Relaxed surfaces of Ta8Si9As7 (P4mm)

Miller indices refer to the conventional cell with roughly a = 7.0 Å, c = 7.9 Å. A slab's termination, or an adsorbate's site, needn't be the most stable one. Unless it was free, the lattice is the bulk crystal's, which may come from another functional.

A (001) slab (14 As, 18 Si and 16 Ta atoms), relaxed in r2SCAN with the first 16 atoms held:
48
Lattice="6.9781 0 0 0 6.9781 0 0 0 28.9473" pbc="T T F"
Ta 0 0 12.525
Ta 3.489 0 12.55
Ta 0 3.489 12.55
Ta 3.489 3.489 12.561
As 1.718 1.718 13.624
As 5.26 1.718 13.624
As 1.718 5.26 13.624
As 5.26 5.26 13.624
Si 0 0 15.323
As 3.489 0 15.359
As 0 3.489 15.359
As 3.489 3.489 15.362
Ta 1.738 1.738 16.408
Ta 5.24 1.738 16.408
Ta 1.738 5.24 16.408
Ta 5.24 5.24 16.408
As 3.489 0 7.402
As 0 3.489 7.402
As 3.489 3.489 7.379
Si 0 0 7.96
Ta 1.774 1.774 8.553
Ta 5.204 1.774 8.553
Ta 1.774 5.204 8.553
Ta 5.204 5.204 8.553
Si 1.752 0 10.523
Si 5.226 0 10.523
Si 0 1.752 10.523
Si 0 5.226 10.523
Si 3.489 1.746 10.553
Si 1.746 3.489 10.553
Si 5.233 3.489 10.553
Si 3.489 5.233 10.553
Si 1.743 0 18.415
Si 5.235 0 18.415
Si 0 1.743 18.415
Si 3.489 1.743 18.42
Si 1.743 3.489 18.42
Si 5.235 3.489 18.42
Si 0 5.235 18.415
Si 3.489 5.235 18.42
Ta 0 0 20.408
Ta 3.489 0 20.411
Ta 0 3.489 20.411
Ta 3.489 3.489 20.408
As 1.745 1.745 21.503
As 5.233 1.745 21.503
As 1.745 5.233 21.503
As 5.233 5.233 21.503

A (221) slab (35 As, 45 Si and 40 Ta atoms), relaxed in r2SCAN with the first 32 atoms held:
120
Lattice="9.8686 0 0 4.9343 16.5006 0 0 0 25.4873" pbc="T T F"
Ta 4.934 4.856 10.975
Ta 9.869 4.862 10.956
Ta 7.411 13.109 10.965
Ta 12.326 13.109 10.965
Ta 4.934 0.416 12.158
Ta 9.869 0.45 12.169
Ta 7.401 8.69 12.166
Ta 12.336 8.69 12.166
As 2.504 1.465 12.487
As 7.364 1.465 12.487
As 4.934 9.704 12.523
As 9.869 9.726 12.452
Si 3.7 6.393 12.738
Si 6.169 6.393 12.738
Si 8.636 6.411 12.745
Si 11.102 6.411 12.745
Si 8.634 14.643 12.74
Si 11.103 14.643 12.74
Si 6.167 14.662 12.744
Si 13.57 14.662 12.744
Si 4.934 3.085 12.995
As 9.869 3.123 13.007
As 7.401 11.37 13.006
As 12.336 11.37 13.006
Ta 2.477 4.121 13.32
Ta 7.392 4.121 13.32
Ta 4.934 12.369 13.329
Ta 9.869 12.374 13.31
Ta 4.934 7.928 14.513
Ta 9.869 7.963 14.523
Ta 7.401 16.202 14.52
Ta 12.336 16.202 14.52
As 4.934 10.465 7.272
As 2.426 2.68 7.525
As 7.443 2.68 7.525
Ta 9.869 1.806 7.74
Ta 4.934 1.905 7.742
Ta 7.383 10.116 7.724
Ta 12.354 10.116 7.724
As 9.869 11.062 7.664
Si 8.649 7.859 7.906
Si 11.088 7.859 7.906
Si 6.199 16.095 7.919
Si 8.617 16.123 7.934
Si 11.12 16.123 7.934
Si 13.538 16.095 7.919
Si 3.738 7.826 7.953
Si 6.13 7.826 7.953
As 4.934 4.638 8.162
Si 9.869 5.204 8.205
As 7.362 12.949 8.185
As 12.375 12.949 8.185
Ta 2.479 5.515 8.673
Ta 7.39 5.515 8.673
Ta 9.869 13.742 8.667
Ta 4.934 13.808 8.722
Ta 9.869 9.399 9.844
Ta 2.475 1.18 9.855
Ta 7.394 1.18 9.855
Ta 4.934 9.417 9.862
As 4.934 2.221 10.229
As 9.869 2.227 10.164
As 7.442 10.483 10.18
As 12.296 10.483 10.18
Si 8.627 7.135 10.338
Si 11.11 7.135 10.338
Si 6.167 15.41 10.35
Si 8.642 15.378 10.325
Si 11.095 15.378 10.325
Si 13.57 15.41 10.35
Si 3.697 7.139 10.354
Si 6.172 7.139 10.354
As 2.472 3.83 10.639
As 7.397 3.83 10.639
Si 9.869 12.034 10.629
As 4.934 12.08 10.643
As 4.934 0.774 14.815
As 7.36 9.004 14.843
As 12.378 9.004 14.843
As 9.869 0.734 14.856
Si 3.693 5.653 15.148
Si 6.175 5.653 15.148
Si 8.63 5.676 15.132
Si 11.107 5.676 15.132
Si 6.163 13.894 15.137
Si 13.574 13.894 15.137
Si 8.641 13.921 15.154
Si 11.096 13.921 15.154
As 2.458 2.357 15.321
As 7.411 2.357 15.321
Si 4.934 10.583 15.302
As 9.869 10.607 15.312
Ta 4.934 3.384 15.636
Ta 9.869 3.407 15.617
Ta 7.388 11.628 15.635
Ta 12.349 11.628 15.635
Ta 2.466 7.295 16.803
Ta 7.402 7.295 16.803
Ta 4.934 15.483 16.756
Ta 9.869 15.576 16.828
As 4.934 8.185 17.208
As 9.869 8.111 17.286
As 7.343 16.386 17.306
As 12.394 16.386 17.306
Si 6.193 13.194 17.543
Si 13.544 13.194 17.543
Si 3.716 4.974 17.557
Si 6.152 4.974 17.557
Si 8.666 4.96 17.55
Si 11.071 4.96 17.55
Si 8.615 13.21 17.565
Si 11.122 13.21 17.565
Ta 2.477 2.706 17.783
Ta 7.391 2.706 17.783
Ta 4.934 10.923 17.758
Ta 9.869 10.936 17.764
As 4.934 1.77 17.937
As 7.407 10.154 17.969
As 12.33 10.154 17.969
Si 9.869 2.637 18.236

A (201) slab (28 As, 36 Si and 32 Ta atoms), relaxed in r2SCAN with the first 40 atoms held:
96
Lattice="6.9781 0 0 0 17.2226 0 0 0 26.7927" pbc="T T F"
Si 1.745 5.789 11.013
Si 5.233 5.789 11.013
Si 1.746 14.383 11.005
Si 5.233 14.383 11.005
Ta 1.738 3.239 11.798
Ta 5.24 3.239 11.798
Ta 0 7.619 11.823
Ta 3.489 7.629 11.828
Ta 1.738 11.856 11.786
Ta 5.24 11.856 11.786
Ta 0 16.207 11.814
Ta 3.489 16.23 11.823
Si 0 5.065 12.599
Si 3.489 5.083 12.607
Si 0 13.676 12.601
Si 3.489 13.693 12.609
Si 0 1.542 12.947
As 3.489 1.576 12.962
As 0 10.187 12.962
As 3.489 10.19 12.963
As 1.718 16.516 13.83
As 5.26 16.516 13.83
As 1.718 7.883 13.878
As 5.26 7.883 13.878
Si 1.746 4.358 14.195
Si 5.233 4.358 14.195
Si 1.745 12.987 14.203
Si 5.233 12.987 14.203
Ta 1.738 1.831 14.975
Ta 5.24 1.831 14.975
Ta 0 6.182 15.003
Ta 3.489 6.205 15.013
Ta 1.738 10.436 14.988
Ta 5.24 10.436 14.988
Ta 0 14.816 15.013
Ta 3.489 14.826 15.018
Si 0 3.651 15.791
Si 3.489 3.668 15.798
Si 0 12.263 15.789
Si 3.489 12.28 15.797
As 1.755 2.131 7.539
As 5.223 2.131 7.539
As 1.671 10.769 7.61
As 5.308 10.769 7.61
Si 1.762 7.088 7.744
Si 5.217 7.088 7.744
Si 1.747 15.732 7.756
Si 5.231 15.732 7.756
Ta 0 8.958 8.65
Ta 0 0.425 8.667
Ta 3.489 0.401 8.694
Ta 1.807 4.597 8.714
Ta 5.171 4.597 8.714
Ta 3.489 9.026 8.682
Ta 1.679 13.213 8.721
Ta 5.299 13.213 8.721
Si 0 6.433 9.335
Si 0 15.101 9.348
Si 3.489 15.066 9.345
Si 3.489 6.492 9.364
As 3.489 2.912 9.749
As 0 2.966 9.713
Si 0 11.471 9.674
As 3.489 11.59 9.718
As 1.718 9.312 10.633
As 5.261 9.312 10.633
As 1.71 0.685 10.691
As 5.268 0.685 10.691
As 0 0.167 16.148
As 3.489 0.169 16.153
Si 0 8.752 16.155
As 3.489 8.774 16.158
As 1.711 6.542 17.049
As 5.267 6.542 17.049
As 1.722 15.113 17.134
As 5.256 15.113 17.134
Si 1.747 2.996 17.456
Si 5.231 2.996 17.456
Si 1.754 11.562 17.451
Si 5.224 11.562 17.451
Ta 1.751 0.471 18.124
Ta 5.228 0.471 18.124
Ta 0 4.855 18.093
Ta 3.489 4.873 18.072
Ta 1.738 9.026 18.138
Ta 5.24 9.026 18.138
Ta 0 13.387 18.106
Ta 3.489 13.439 18.112
Si 0 2.326 19.045
Si 0 10.918 19.039
Si 3.489 10.936 19.049
Si 0 15.835 19.031
Si 3.489 2.377 19.058
As 0 7.293 19.259
As 3.489 7.294 19.265
As 3.489 15.958 19.297

A (111) slab (21 As, 27 Si and 24 Ta atoms), relaxed in r2SCAN with the first 24 atoms held:
72
Lattice="9.8686 0 0 4.9343 9.2913 0 0 0 26.541" pbc="T T F"
Si 4.934 1.43 11.631
As 9.869 1.463 11.652
Ta 2.477 2.349 12.207
Ta 7.392 2.349 12.207
Si 3.7 4.694 12.221
Si 6.169 4.694 12.221
Si 8.636 4.71 12.232
Si 11.102 4.71 12.232
Ta 7.401 7.061 12.249
Ta 12.336 7.061 12.249
As 9.869 7.991 12.788
As 4.934 7.952 12.851
As 2.467 0.15 13.741
As 7.401 0.15 13.741
Ta 4.934 1.044 14.29
Ta 9.869 1.034 14.306
Si 3.7 3.383 14.312
Si 6.169 3.383 14.312
Si 8.636 3.401 14.321
Si 11.102 3.401 14.321
Ta 4.934 5.73 14.326
Ta 9.869 5.76 14.345
As 7.364 6.661 14.91
As 12.373 6.661 14.91
As 4.934 4.346 7.475
Si 9.869 4.765 7.532
Si 6.136 7.336 7.954
Si 8.66 7.32 7.954
Si 11.077 7.32 7.954
Si 13.601 7.336 7.954
Ta 7.378 4.936 8.14
Ta 12.359 4.936 8.14
Ta 2.464 0.261 8.304
Ta 7.405 0.261 8.304
As 4.934 1.195 8.415
As 9.869 1.171 8.377
As 2.465 2.732 9.493
As 7.403 2.732 9.493
Ta 4.934 3.618 10.097
Ta 9.869 3.648 10.085
Si 3.701 6.03 10.121
Si 6.168 6.03 10.121
Si 8.637 6.026 10.124
Si 11.101 6.026 10.124
Ta 4.934 8.375 10.216
Ta 9.869 8.35 10.194
As 7.451 9.28 10.796
As 12.286 9.28 10.796
Si 4.934 8.114 15.749
As 9.869 8.128 15.772
Si 1.231 2.06 16.427
Si 3.698 2.064 16.423
Si 6.171 2.064 16.423
Si 8.637 2.06 16.427
Ta 2.466 4.473 16.449
Ta 7.402 4.473 16.449
Ta 7.382 9.02 16.354
Ta 12.355 9.02 16.354
As 4.934 5.41 17.001
As 9.869 5.372 17.035
Ta 4.934 7.826 18.236
As 7.401 6.943 18.297
As 12.336 6.943 18.297
Ta 9.869 7.826 18.251
Ta 4.934 3.175 18.388
Ta 9.869 3.163 18.401
Si 1.258 0.78 18.59
Si 3.68 0.783 18.596
Si 6.189 0.783 18.596
Si 8.611 0.78 18.59
As 2.471 3.849 19.043
As 7.397 3.849 19.043

A (301) slab (35 As, 45 Si and 40 Ta atoms), relaxed in r2SCAN with the first 48 atoms held:
120
Lattice="6.9781 0 0 0 24.6277 0 0 0 27.0783" pbc="T T F"
Ta 1.738 3.155 11.553
Ta 5.24 3.155 11.553
Si 1.745 21.667 11.572
Si 5.233 21.667 11.572
Si 0 10.157 11.81
As 3.489 10.192 11.82
As 1.718 16.565 11.911
As 5.26 16.565 11.911
Si 0 5.065 12.126
Si 3.489 5.084 12.131
Ta 0 23.586 12.139
Ta 3.489 23.597 12.142
Si 1.746 13.11 12.682
Si 5.233 13.11 12.682
Ta 1.738 19.24 12.681
Ta 5.24 19.24 12.681
As 0 1.653 12.935
As 3.489 1.656 12.936
As 1.718 8.041 12.976
As 5.26 8.041 12.976
Ta 0 15.024 13.248
Si 0 21.155 13.239
Si 3.489 21.173 13.245
Ta 3.489 15.048 13.255
Si 1.745 4.59 13.803
Si 5.233 4.59 13.803
Ta 1.738 10.705 13.784
Ta 5.24 10.705 13.784
Si 0 17.707 14.04
As 3.489 17.742 14.051
As 1.718 24.115 14.142
As 5.26 24.115 14.142
Ta 0 6.509 14.37
Ta 3.489 6.52 14.373
Si 0 12.615 14.356
Si 3.489 12.634 14.362
Ta 1.738 2.163 14.912
Ta 5.24 2.163 14.912
Si 1.746 20.66 14.913
Si 5.233 20.66 14.913
As 0 9.203 15.166
As 3.489 9.206 15.167
As 1.718 15.591 15.207
As 5.26 15.591 15.207
Si 0 4.077 15.47
Si 3.489 4.096 15.475
Ta 0 22.574 15.478
Ta 3.489 22.598 15.485
As 1.675 1.519 7.595
As 5.303 1.519 7.595
Si 1.759 22.515 8.164
Si 5.219 22.515 8.164
Ta 1.71 4.047 8.43
Ta 5.268 4.047 8.43
As 1.752 17.596 8.586
As 5.226 17.596 8.586
Si 3.489 5.961 8.746
Si 0 5.957 8.752
Ta 0 24.487 8.83
Ta 3.489 24.54 8.854
Si 1.743 14.033 9.273
Si 5.235 14.033 9.273
Ta 1.773 20.174 9.448
Ta 5.205 20.174 9.448
Si 0 2.487 9.527
As 3.489 2.561 9.569
As 1.679 9.139 9.778
As 5.299 9.139 9.778
Si 0 22.083 9.829
Si 3.489 22.119 9.844
Ta 0 16.05 9.932
Ta 3.489 16.039 9.951
Si 1.749 5.591 10.418
Si 5.229 5.591 10.418
Ta 1.71 11.669 10.565
Ta 5.268 11.669 10.565
As 0 18.677 10.671
As 3.489 18.655 10.688
As 1.716 0.477 10.75
As 5.262 0.477 10.75
Si 0 13.615 10.941
Si 3.489 13.599 10.944
Ta 0 7.505 11.009
Ta 3.489 7.545 11.019
Ta 1.741 18.205 16.036
Ta 5.237 18.205 16.036
Si 1.746 12.163 16.097
Si 5.233 12.163 16.097
Si 0 0.646 16.275
As 3.489 0.668 16.279
As 1.721 7.083 16.428
As 5.257 7.083 16.428
Ta 0 14.087 16.498
Ta 3.489 14.1 16.473
Si 0 20.137 16.631
Si 3.489 20.149 16.624
Ta 1.751 9.755 17.095
Ta 5.227 9.755 17.095
Si 1.755 3.615 17.205
Si 5.223 3.615 17.205
As 0 16.63 17.333
As 3.489 16.638 17.338
As 1.706 23.232 17.443
As 5.272 23.232 17.443
Ta 0 5.502 17.619
Ta 3.489 5.557 17.626
Si 0 11.718 17.769
Si 3.489 11.763 17.768
Ta 1.737 1.199 18.207
Ta 5.241 1.199 18.207
Si 0 8.03 18.236
Si 1.75 19.797 18.312
Si 5.229 19.797 18.312
As 3.489 8.189 18.484
Ta 0 21.692 18.624
Ta 3.489 21.725 18.596
Si 0 3.179 18.863
Si 3.489 3.201 18.875
As 0 24.248 19.507
As 3.489 24.235 19.515

A (211) slab (28 As, 36 Si and 32 Ta atoms), relaxed in r2SCAN with the first 36 atoms held:
96
Lattice="10.5202 0 0 -1.263 12.5608 0 0 0 26.4293" pbc="T T F"
Ta 5.542 2.689 11.385
Si 8.21 2.672 11.405
Ta -0.35 8.977 11.396
Si 2.319 8.952 11.404
As 5.921 5.328 11.728
As 0.027 11.61 11.727
As 1.166 2.063 11.78
As 5.795 8.372 11.824
Ta 1.502 4.708 12.142
Si 9.367 4.726 12.13
Si 3.461 11.017 12.123
Ta 6.112 11.002 12.133
Ta 3.236 0.526 12.83
Si 5.881 0.512 12.849
Si -0.01 6.791 12.847
Ta 7.865 6.814 12.841
As 3.604 3.159 13.177
Si 8.205 9.459 13.164
As 3.446 6.168 13.296
As 8.074 12.42 13.252
Ta 9.716 2.531 13.597
Si 7.054 2.556 13.58
Si 1.148 8.847 13.573
Ta 3.816 8.818 13.592
Ta 5.542 4.635 14.297
Si 8.21 4.609 14.305
Ta -0.35 10.907 14.286
Si 2.319 10.891 14.306
As 1.292 0.986 14.629
As 5.918 7.268 14.628
As 1.166 4.03 14.725
As 5.795 10.281 14.681
Si 4.738 0.384 15.031
Ta 7.393 0.366 15.043
Ta 1.483 6.66 15.034
Si 9.352 6.675 15.024
As 8.195 8.672 7.477
As 3.498 2.279 7.648
Si 1.105 5.082 7.769
Si 5.755 11.306 7.776
Ta 3.739 4.881 8.066
Ta 8.393 11.168 8.081
Si 8.225 0.768 8.421
Si 2.334 7.062 8.434
Ta 5.533 0.829 8.583
Ta -0.365 7.134 8.573
As 6.037 3.368 8.747
As 5.685 6.497 8.689
As 1.099 0.226 8.766
As 0.142 9.656 8.764
Si 9.324 2.815 9.127
Si 3.476 9.082 9.12
Ta 1.467 2.811 9.273
Ta 6.142 9.062 9.283
Si -0.052 4.867 9.9
Si 4.589 11.137 9.895
Ta 7.801 4.897 9.987
Ta 1.923 11.185 9.986
Si 3.561 1.258 10.214
As 8.207 7.521 10.263
As 3.447 4.173 10.432
As 8.083 10.497 10.48
Si 7.071 0.616 10.645
Ta 9.725 0.604 10.73
Si 1.187 6.893 10.653
Ta 3.839 6.87 10.734
Ta 3.214 2.466 15.712
Ta 7.848 8.74 15.708
Si 5.849 2.46 15.773
Si -0.031 8.738 15.783
Si 3.561 5.117 16.004
As 8.219 11.384 15.994
As 3.473 8.057 16.149
As 9.364 1.815 16.227
Ta 3.912 10.724 16.449
Ta 9.753 4.442 16.457
Si 7.062 4.509 16.517
Si 1.232 10.753 16.529
Ta 0.929 0.221 17.126
Ta 5.509 6.542 17.155
Si 3.606 0.247 17.313
Si 8.204 6.527 17.312
As 1.117 5.944 17.589
As 1.317 2.81 17.745
As 5.716 12.284 17.726
As 5.971 9.114 17.751
Ta 7.369 2.289 17.854
Ta 1.554 8.496 17.855
Si 4.711 2.286 17.995
Si 9.401 8.521 18.015
Ta 3.279 4.451 18.396
Ta 7.978 10.665 18.381
Si 0.057 10.564 18.645
Si 9.245 0.684 18.678
Si 5.924 4.313 18.653
As 3.47 6.963 18.961

A (301) slab (35 As, 45 Si and 40 Ta atoms), relaxed in r2SCAN with the first 44 atoms held:
120
Lattice="6.9781 0 0 0 24.6277 0 0 0 26.6121" pbc="T T F"
Si 0 6.054 11.347
Si 3.489 6.073 11.353
Ta 0 24.551 11.356
Ta 3.489 24.575 11.363
Si 1.745 14.117 11.911
Si 5.233 14.117 11.911
Ta 1.738 20.233 11.892
Ta 5.24 20.233 11.892
Si 0 2.607 12.149
As 3.489 2.641 12.159
As 1.718 9.015 12.251
As 5.26 9.015 12.251
Ta 0 16.036 12.478
Ta 3.489 16.047 12.482
Si 0 22.143 12.465
Si 3.489 22.161 12.47
Si 1.746 5.56 13.021
Si 5.233 5.56 13.021
Ta 1.738 11.69 13.02
Ta 5.24 11.69 13.02
As 1.718 0.491 13.315
As 5.26 0.491 13.315
As 0 18.73 13.274
As 3.489 18.733 13.275
Ta 0 7.474 13.587
Ta 3.489 7.497 13.594
Si 0 13.605 13.578
Si 3.489 13.623 13.584
Ta 1.738 3.155 14.123
Ta 5.24 3.155 14.123
Si 1.745 21.667 14.142
Si 5.233 21.667 14.142
Si 0 10.157 14.379
As 3.489 10.192 14.39
As 1.718 16.565 14.481
As 5.26 16.565 14.481
Si 0 5.065 14.695
Si 3.489 5.084 14.701
Ta 0 23.586 14.709
Ta 3.489 23.597 14.712
Si 1.746 13.11 15.252
Si 5.233 13.11 15.252
Ta 1.738 19.24 15.251
Ta 5.24 19.24 15.251
Si 1.742 23.615 7.471
Si 5.236 23.615 7.471
As 1.666 18.623 7.892
As 5.312 18.623 7.892
Ta 0 0.836 8.207
Ta 3.489 0.816 8.247
Si 1.765 14.993 8.501
Si 5.214 14.993 8.501
Ta 1.664 21.15 8.674
Ta 5.315 21.15 8.674
As 0 3.448 8.842
As 3.489 3.422 8.842
As 1.751 10.074 8.919
As 5.227 10.074 8.919
Si 0 23.104 9.087
Si 3.489 23.057 9.083
Ta 0 16.955 9.162
Ta 3.489 17.028 9.182
Si 1.748 6.586 9.656
Si 5.23 6.586 9.656
Ta 1.807 12.641 9.774
Ta 5.171 12.641 9.774
Si 0 19.563 9.878
As 3.489 19.69 9.877
As 1.709 1.51 10.023
As 5.269 1.51 10.023
Si 0 14.548 10.165
Si 3.489 14.61 10.188
Ta 0 8.503 10.29
Ta 3.489 8.499 10.316
Ta 1.738 4.124 10.77
Ta 5.24 4.124 10.77
Si 1.743 22.64 10.793
Si 5.235 22.64 10.793
As 3.489 11.118 11.033
As 0 11.16 10.985
As 1.717 17.566 11.083
As 5.261 17.566 11.083
As 0 1.658 15.499
As 3.489 1.659 15.502
As 1.712 8.087 15.571
As 5.267 8.087 15.571
Ta 0 15.033 15.815
Ta 3.489 15.068 15.836
Si 0 21.16 15.811
Si 3.489 21.179 15.823
Ta 1.736 10.696 16.304
Ta 5.242 10.696 16.304
Si 1.746 4.625 16.43
Si 5.232 4.625 16.43
Si 0 17.645 16.63
As 3.489 17.702 16.653
Ta 0 6.556 16.838
Ta 3.489 6.572 16.811
As 1.719 24.184 16.763
As 5.26 24.184 16.763
Si 0 12.594 16.94
Si 3.489 12.618 16.947
Ta 1.748 2.217 17.423
Ta 5.23 2.217 17.423
Si 1.745 20.725 17.522
Si 5.233 20.725 17.522
As 0 9.103 17.677
As 3.489 9.107 17.683
As 1.67 15.81 17.732
As 5.308 15.81 17.732
Ta 0 22.624 17.942
Ta 3.489 22.668 17.967
Si 0 4.173 18.095
Si 3.489 4.217 18.102
Ta 1.691 18.366 18.398
Ta 5.288 18.366 18.398
Si 0 0.5 18.611
As 3.489 0.631 18.816
Si 3.489 20.201 19.141
Si 0 20.237 19.152

A (112) slab (28 As, 36 Si and 32 Ta atoms), relaxed in r2SCAN with the first 44 atoms held:
96
Lattice="9.8686 0 0 0 12.6242 0 0 0 28.9582" pbc="T T F"
As 2.467 9.842 12.094
As 7.401 9.842 12.094
Si 1.233 2.02 12.181
Si 3.7 2.009 12.165
Si 6.169 2.009 12.165
Si 8.636 2.02 12.181
As 2.43 6.831 12.277
As 7.439 6.831 12.277
Ta 0 10.488 12.92
Ta 4.934 10.503 12.908
Ta 2.467 4.233 12.975
Ta 7.401 4.233 12.975
Si 0 7.89 13.604
As 4.934 7.915 13.635
Si 1.233 0.092 13.719
Si 3.7 0.079 13.704
Si 6.169 0.079 13.704
Si 8.636 0.092 13.719
As 0 4.932 13.792
As 4.934 4.874 13.839
Ta 0 2.311 14.523
Ta 4.934 2.289 14.495
Ta 2.457 8.567 14.453
Ta 7.411 8.567 14.453
As 2.467 5.984 15.171
As 7.401 5.984 15.171
Si 1.234 10.776 15.242
Si 8.634 10.776 15.242
Si 3.701 10.787 15.258
Si 6.167 10.787 15.258
As 2.504 2.974 15.354
As 7.364 2.974 15.354
Ta 0 6.646 15.985
Ta 4.934 6.631 15.997
Ta 2.467 0.375 16.052
Ta 7.401 0.375 16.052
Si 4.934 4.033 16.681
As 0 4.058 16.712
Si 1.234 8.846 16.781
Si 8.634 8.846 16.781
Si 3.701 8.859 16.796
Si 6.167 8.859 16.796
As 0 1.016 16.916
As 4.934 1.075 16.869
As 4.934 3.349 7.62
Si 0 3.72 7.804
Ta 2.482 3.555 8.432
Ta 7.386 3.555 8.432
As 2.429 1.063 8.98
As 7.439 1.063 8.98
Si 1.203 5.937 9.008
Si 8.665 5.937 9.008
Si 3.74 5.95 9.023
Si 6.129 5.95 9.023
Ta 4.934 1.733 9.841
Ta 0 1.803 9.866
Ta 2.482 7.947 10.051
Ta 7.387 7.947 10.051
As 4.934 8.882 10.232
As 0 8.714 10.391
As 0 11.694 10.502
Si 1.232 3.993 10.641
Si 3.7 3.984 10.636
Si 6.169 3.984 10.636
Si 8.636 3.993 10.641
Si 4.934 11.794 10.691
Ta 2.439 12.441 11.375
Ta 7.43 12.441 11.375
Ta 0 6.151 11.463
Ta 4.934 6.158 11.484
Ta 2.488 4.722 17.503
Ta 7.38 4.722 17.503
Ta 0 11.04 17.572
Ta 4.934 11.058 17.577
Si 1.235 6.889 18.324
Si 3.705 6.888 18.323
Si 6.164 6.888 18.323
Si 8.634 6.889 18.324
As 2.47 11.77 18.434
As 7.399 11.77 18.434
As 2.468 2.207 18.783
As 7.4 2.207 18.783
Ta 0 2.946 18.92
Ta 4.934 2.95 18.907
Ta 2.467 9.123 19.105
Ta 7.401 9.123 19.105
Si 1.271 4.95 19.967
Si 8.597 4.95 19.967
Si 3.664 4.956 19.956
Si 6.205 4.956 19.956
As 0 9.838 19.978
As 4.934 9.846 19.98
Ta 0 7.343 20.541
Ta 4.934 7.352 20.541
As 2.468 7.517 21.33
As 7.401 7.517 21.33
